Relaxed structures from a DFT study of these cases:
- the reaction Ti(acac)3* + F* + Hacac(g) → Ti(acac)4* + HF(g) at a top Ti atom (originally bonded to 4 O and 2 F) on fluorinated anatase TiO2(101), with 10.3 F per nm²
- the reaction Ti(acac)4* → Ti vacancy + Ti(acac)4(g) at a top Ti atom (originally bonded to 4 O and 2 F) on fluorinated anatase TiO2(101), with 10.3 F per nm²
- the reaction Ti* + 4 F* → Ti vacancy + TiF4(g) at a top Ti atom (originally bonded to 4 O and 2 F) on fluorinated anatase TiO2(101), with 10.3 F per nm²
- the reaction Ti* + 4 F* + 4 Hacac(g) → Ti vacancy + Ti(acac)4(g) + 4 HF(g) at a top Ti atom (originally bonded to 4 O and 2 F) on fluorinated anatase TiO2(101), with 10.3 F per nm²
- the reaction Ti(acac)3* + F* + Sn(acac)2(g) → Ti(acac)4* + SnF(acac)(g) at a top Ti atom (originally bonded to 4 O and 2 F) on fluorinated anatase TiO2(101), with 10.3 F per nm²
- the reaction Ti* + 4 F* + 4 Sn(acac)2(g) → Ti vacancy + Ti(acac)4(g) + 4 SnF(acac)(g) at a top Ti atom (originally bonded to 4 O and 2 F) on fluorinated anatase TiO2(101), with 10.3 F per nm²
- a top Ti atom (originally bonded to 4 O and 2 F) carrying 3 acac (the surface has 3 F fewer) on fluorinated anatase TiO2(101), with 10.3 F per nm²
- a top Ti atom (originally bonded to 4 O and 2 F) carrying 4 acac (the surface has 4 F fewer) on fluorinated anatase TiO2(101), with 10.3 F per nm²

They can include metastable forms and reference structures, such as a clean host or a free molecule. Learned potentials proposed many of the starting structures, and made any amorphous part.

A slab (C20F20H28O92Ti48), relaxed in r2SCAN+rVV10 with the first 42 atoms held:
208
Lattice="11.3252 0 0 0 10.2475 0 0 0 35" pbc="T T F"
F 3.767 3.546 6.002
F 7.538 3.544 6.002
F 11.314 3.545 6
F 1.879 8.669 6.002
F 5.65 8.667 6.001
F 9.429 8.669 6.001
F 3.764 1.224 7.089
F 7.542 1.224 7.09
F 11.317 1.224 7.089
F 1.877 6.347 7.089
F 5.652 6.347 7.089
F 9.429 6.348 7.089
Ti 3.766 3.128 7.697
Ti 7.542 3.128 7.697
Ti 11.317 3.127 7.695
Ti 1.878 8.25 7.697
Ti 5.652 8.25 7.697
Ti 9.428 8.251 7.696
O 1.878 3.411 7.979
O 5.653 3.412 7.981
O 9.428 3.411 7.98
O 3.765 8.535 7.982
O 7.541 8.535 7.98
O 11.316 8.536 7.98
O 3.765 4.921 8.495
O 7.541 4.921 8.493
O 11.316 4.92 8.493
O 1.878 10.044 8.495
O 5.653 10.044 8.493
O 9.428 10.045 8.494
Ti 3.766 0.142 8.724
Ti 7.541 0.141 8.724
Ti 11.317 0.142 8.724
Ti 1.879 5.265 8.725
Ti 5.654 5.265 8.725
Ti 9.43 5.266 8.725
O 3.767 1.957 9.402
O 7.542 1.957 9.403
O 11.316 1.958 9.403
O 1.879 7.081 9.402
O 5.655 7.081 9.403
O 9.43 7.081 9.403
O 1.878 4.925 10.569
O 5.655 4.926 10.566
O 9.43 4.924 10.565
O 3.766 10.048 10.568
O 7.537 10.049 10.566
O 11.314 10.048 10.566
Ti 3.769 1.678 11.265
Ti 7.541 1.68 11.264
Ti 11.318 1.684 11.266
Ti 1.88 6.793 11.267
Ti 5.652 6.797 11.269
Ti 9.423 6.807 11.273
O 1.88 2.029 11.462
O 5.654 2.025 11.465
O 9.433 2.029 11.46
O 3.764 7.15 11.464
O 11.316 7.149 11.462
O 7.538 7.151 11.468
O 3.767 3.504 12.029
O 7.544 3.507 12.026
O 11.318 3.505 12.033
O 1.878 8.625 12.031
O 5.649 8.628 12.037
O 9.427 8.628 12.029
Ti 1.883 3.855 12.23
Ti 5.654 3.86 12.224
Ti 9.43 3.868 12.199
Ti 3.763 8.981 12.221
Ti 7.536 8.986 12.225
Ti 11.318 8.979 12.202
O 0.009 0.585 12.903
O 3.758 0.585 12.907
O 7.552 0.599 12.898
O 1.877 5.708 12.914
O 5.643 5.71 12.906
O 9.428 5.709 12.905
O 1.888 3.547 14.1
O 5.658 3.552 14.089
O 9.429 3.553 14.085
O 3.755 8.679 14.104
O 7.536 8.699 14.095
O 11.31 8.673 14.087
Ti 0.002 0.297 14.77
Ti 3.776 0.291 14.778
Ti 7.541 0.3 14.772
Ti 1.88 5.39 14.789
Ti 5.656 5.403 14.79
Ti 9.408 5.421 14.799
O 5.658 0.663 14.934
O 1.889 0.622 14.996
O 9.436 0.65 14.954
O 3.761 5.766 14.979
O 7.533 5.779 14.954
O 11.314 5.763 14.97
O 0.005 2.123 15.502
O 3.76 2.12 15.533
O 1.874 7.237 15.544
O 9.425 7.244 15.533
O 7.551 2.121 15.573
O 5.644 7.237 15.562
Ti 9.435 2.492 15.678
Ti 3.763 7.586 15.74
Ti 11.317 7.584 15.692
Ti 1.885 2.454 15.772
Ti 5.651 2.474 15.755
Ti 7.529 7.603 15.764
O 1.871 4.321 16.437
O 5.659 4.332 16.415
O 9.398 4.336 16.421
O 0.016 9.462 16.421
O 3.839 9.471 16.449
O 7.521 9.508 16.428
O 1.857 2.139 17.647
O 5.574 2.096 17.583
O 9.564 2.108 17.569
O 3.712 7.309 17.62
O 11.295 7.29 17.597
O 7.557 7.368 17.594
Ti 7.559 9.039 18.227
Ti 0.016 9.152 18.249
Ti 1.861 4.046 18.298
Ti 9.308 4.149 18.314
Ti 5.738 4.182 18.305
Ti 3.79 9.138 18.278
O 1.897 9.536 18.448
O 9.46 9.515 18.42
O 7.535 3.954 18.462
O 3.724 4.333 18.508
O 11.316 4.336 18.494
O 5.693 9.452 18.595
O 7.563 0.815 18.915
O 5.588 5.858 18.947
Ti 9.408 1.098 19.038
O 9.449 5.809 19.048
O 3.787 0.698 19.116
Ti 5.7 1.088 19.144
O 1.851 5.813 19.118
O 11.311 0.667 19.214
Ti 11.23 6.148 19.183
Ti 1.898 1.028 19.301
Ti 3.793 6.116 19.26
F 9.48 2.853 19.938
F 5.547 2.97 19.879
F 0.14 8.057 19.856
F 3.71 8.058 19.923
F 1.86 2.922 19.956
F 7.97 8.383 20.168
H 6.845 6.003 20.809
F 3.862 5.742 21.039
F 1.94 0.633 21.071
O 5.883 0.803 21.085
H 7.968 4.71 21.148
O 11.161 5.808 21.121
O 8.752 0.439 21.273
C 7.121 5.265 21.563
H 6.29 4.584 21.724
H 10.71 1.812 21.994
Ti 8.446 8.664 21.988
C 8.607 1.443 22.084
C 6.097 1.574 22.078
H 4.526 2.98 22.089
H 2.3 4.742 22.065
O 10.33 8.51 22.102
H 0.829 3.793 22.202
C 0.557 5.906 22.159
O 6.504 8.641 22.231
H 3.914 9.223 22.207
C 7.377 1.917 22.535
C 9.852 2.086 22.607
H 9.748 3.17 22.649
C 1.326 4.69 22.563
O 8.389 6.932 22.624
H 4.163 7.54 22.569
C 4.887 2.167 22.73
H 4.088 1.425 22.762
C 7.542 5.946 22.81
C 0.708 7.078 22.926
C 0.015 8.278 22.862
C 4.283 8.544 22.983
H 0.823 10.206 23.083
C 5.725 8.815 23.227
H 7.421 2.679 23.305
H 10.024 1.72 23.625
H 1.49 4.649 23.639
H 5.095 2.557 23.725
H 1.463 7.021 23.699
C 0.431 9.418 23.734
O 8.43 9.538 23.749
H 3.691 8.662 23.889
H 6.403 4.746 24.078
C 7.117 5.562 24.052
H 10.879 9.809 24.253
H 1.195 9.129 24.451
C 6.199 9.268 24.462
C 7.534 9.6 24.666
C 7.538 6.114 25.321
H 5.504 9.379 25.282
O 8.338 7.036 25.458
H 8.532 0.811 25.84
C 8.016 10.107 25.983
H 8.734 9.384 26.374
H 7.02 4.389 26.524
C 6.902 5.475 26.542
H 5.827 5.677 26.545
H 7.205 10.231 26.697
H 7.348 5.881 27.447

A slab (C20F20H28O92Ti48), relaxed in r2SCAN+rVV10 with the first 42 atoms held:
208
Lattice="11.3252 0 0 0 10.2475 0 0 0 35" pbc="T T F"
F 3.767 3.546 6.002
F 7.538 3.544 6.002
F 11.314 3.545 6
F 1.879 8.669 6.002
F 5.65 8.667 6.001
F 9.429 8.669 6.001
F 3.764 1.224 7.089
F 7.542 1.224 7.09
F 11.317 1.224 7.089
F 1.877 6.347 7.089
F 5.652 6.347 7.089
F 9.429 6.348 7.089
Ti 3.766 3.128 7.697
Ti 7.542 3.128 7.697
Ti 11.317 3.127 7.695
Ti 1.878 8.25 7.697
Ti 5.652 8.25 7.697
Ti 9.428 8.251 7.696
O 1.878 3.411 7.979
O 5.653 3.412 7.981
O 9.428 3.411 7.98
O 3.765 8.535 7.982
O 7.541 8.535 7.98
O 11.316 8.536 7.98
O 3.765 4.921 8.495
O 7.541 4.921 8.493
O 11.316 4.92 8.493
O 1.878 10.044 8.495
O 5.653 10.044 8.493
O 9.428 10.045 8.494
Ti 3.766 0.142 8.724
Ti 7.541 0.141 8.724
Ti 11.317 0.142 8.724
Ti 1.879 5.265 8.725
Ti 5.654 5.265 8.725
Ti 9.43 5.266 8.725
O 3.767 1.957 9.402
O 7.542 1.957 9.403
O 11.316 1.958 9.403
O 1.879 7.081 9.402
O 5.655 7.081 9.403
O 9.43 7.081 9.403
O 1.878 4.925 10.569
O 5.655 4.926 10.566
O 9.43 4.924 10.565
O 3.766 10.048 10.569
O 7.537 10.048 10.566
O 11.314 10.048 10.567
Ti 3.769 1.679 11.265
Ti 7.541 1.68 11.264
Ti 11.318 1.684 11.266
Ti 1.88 6.794 11.267
Ti 5.652 6.797 11.269
Ti 9.424 6.807 11.273
O 1.88 2.028 11.462
O 5.654 2.025 11.465
O 9.433 2.029 11.46
O 3.764 7.15 11.464
O 11.316 7.149 11.462
O 7.538 7.151 11.468
O 3.767 3.504 12.029
O 7.544 3.507 12.026
O 11.318 3.505 12.033
O 1.878 8.625 12.031
O 5.649 8.628 12.037
O 9.428 8.628 12.028
Ti 1.883 3.855 12.23
Ti 5.654 3.86 12.225
Ti 9.43 3.868 12.199
Ti 3.764 8.981 12.221
Ti 7.536 8.985 12.225
Ti 11.318 8.979 12.203
O 0.008 0.585 12.903
O 3.758 0.586 12.908
O 7.552 0.599 12.898
O 1.877 5.708 12.914
O 5.642 5.71 12.906
O 9.429 5.709 12.905
O 1.888 3.547 14.1
O 5.658 3.552 14.09
O 9.429 3.553 14.085
O 3.755 8.679 14.104
O 7.536 8.7 14.095
O 11.31 8.673 14.087
Ti 0.001 0.296 14.77
Ti 3.776 0.292 14.778
Ti 7.541 0.3 14.771
Ti 1.88 5.39 14.788
Ti 5.656 5.403 14.791
Ti 9.407 5.421 14.798
O 5.658 0.663 14.934
O 1.888 0.622 14.996
O 9.436 0.65 14.954
O 3.761 5.766 14.979
O 7.533 5.779 14.954
O 11.313 5.763 14.97
O 0.005 2.123 15.501
O 3.76 2.12 15.533
O 1.874 7.238 15.544
O 9.425 7.244 15.533
O 7.551 2.122 15.574
O 5.645 7.237 15.562
Ti 9.434 2.493 15.677
Ti 3.763 7.586 15.739
Ti 11.317 7.584 15.693
Ti 1.885 2.454 15.773
Ti 5.651 2.474 15.755
Ti 7.529 7.603 15.765
O 1.871 4.32 16.437
O 5.658 4.332 16.415
O 9.398 4.336 16.421
O 0.015 9.462 16.422
O 3.839 9.472 16.449
O 7.521 9.508 16.429
O 1.857 2.139 17.647
O 5.574 2.096 17.584
O 9.564 2.108 17.569
O 3.712 7.31 17.62
O 11.294 7.289 17.597
O 7.556 7.368 17.594
Ti 7.559 9.04 18.227
Ti 0.015 9.152 18.25
Ti 1.862 4.046 18.298
Ti 9.308 4.15 18.313
Ti 5.738 4.182 18.306
Ti 3.79 9.138 18.278
O 1.897 9.536 18.448
O 9.46 9.515 18.421
O 7.535 3.954 18.462
O 3.724 4.333 18.508
O 11.315 4.336 18.494
O 5.692 9.452 18.595
O 7.563 0.814 18.916
Ti 9.408 1.099 19.037
O 9.448 5.809 19.049
O 5.587 5.857 18.95
O 3.787 0.698 19.116
Ti 5.7 1.087 19.144
O 1.851 5.813 19.117
O 11.31 0.667 19.214
Ti 11.229 6.147 19.184
Ti 1.897 1.028 19.301
Ti 3.792 6.117 19.26
F 9.479 2.852 19.937
F 5.547 2.972 19.879
F 0.141 8.056 19.856
F 3.711 8.058 19.923
F 1.86 2.921 19.956
F 7.969 8.382 20.168
H 6.796 6.024 20.841
F 3.86 5.743 21.039
F 1.939 0.633 21.071
O 5.882 0.803 21.085
H 7.94 4.738 21.131
O 11.161 5.807 21.121
O 8.75 0.438 21.275
C 7.098 5.277 21.577
H 6.277 4.586 21.748
H 10.709 1.807 21.999
Ti 8.446 8.665 21.989
C 8.605 1.443 22.085
C 6.095 1.574 22.078
H 4.511 2.965 22.08
H 2.306 4.75 22.081
O 10.329 8.508 22.099
H 0.836 3.792 22.193
C 0.557 5.905 22.16
O 6.503 8.643 22.233
H 3.913 9.222 22.217
C 7.375 1.918 22.535
C 9.85 2.088 22.607
H 9.747 3.173 22.638
C 1.325 4.689 22.566
O 8.387 6.934 22.629
H 4.164 7.538 22.571
C 4.885 2.166 22.73
H 4.093 1.416 22.778
C 7.543 5.947 22.822
C 0.707 7.077 22.925
C 0.015 8.278 22.86
C 4.284 8.541 22.989
H 0.824 10.205 23.074
C 5.727 8.81 23.232
H 7.419 2.679 23.305
H 10.018 1.732 23.628
H 1.475 4.644 23.644
H 5.095 2.57 23.718
H 1.463 7.023 23.697
C 0.431 9.42 23.728
O 8.431 9.538 23.75
H 3.694 8.654 23.897
H 6.432 4.733 24.101
C 7.14 5.553 24.068
H 10.88 9.813 24.247
H 1.196 9.132 24.445
C 6.203 9.257 24.468
C 7.538 9.593 24.669
C 7.582 6.099 25.333
H 5.51 9.363 25.29
O 8.367 7.035 25.462
H 8.531 0.807 25.844
C 8.021 10.099 25.986
H 8.746 9.38 26.373
H 7.119 4.348 26.522
C 6.989 5.432 26.562
H 5.913 5.622 26.599
H 7.212 10.216 26.704
H 7.457 5.829 27.46
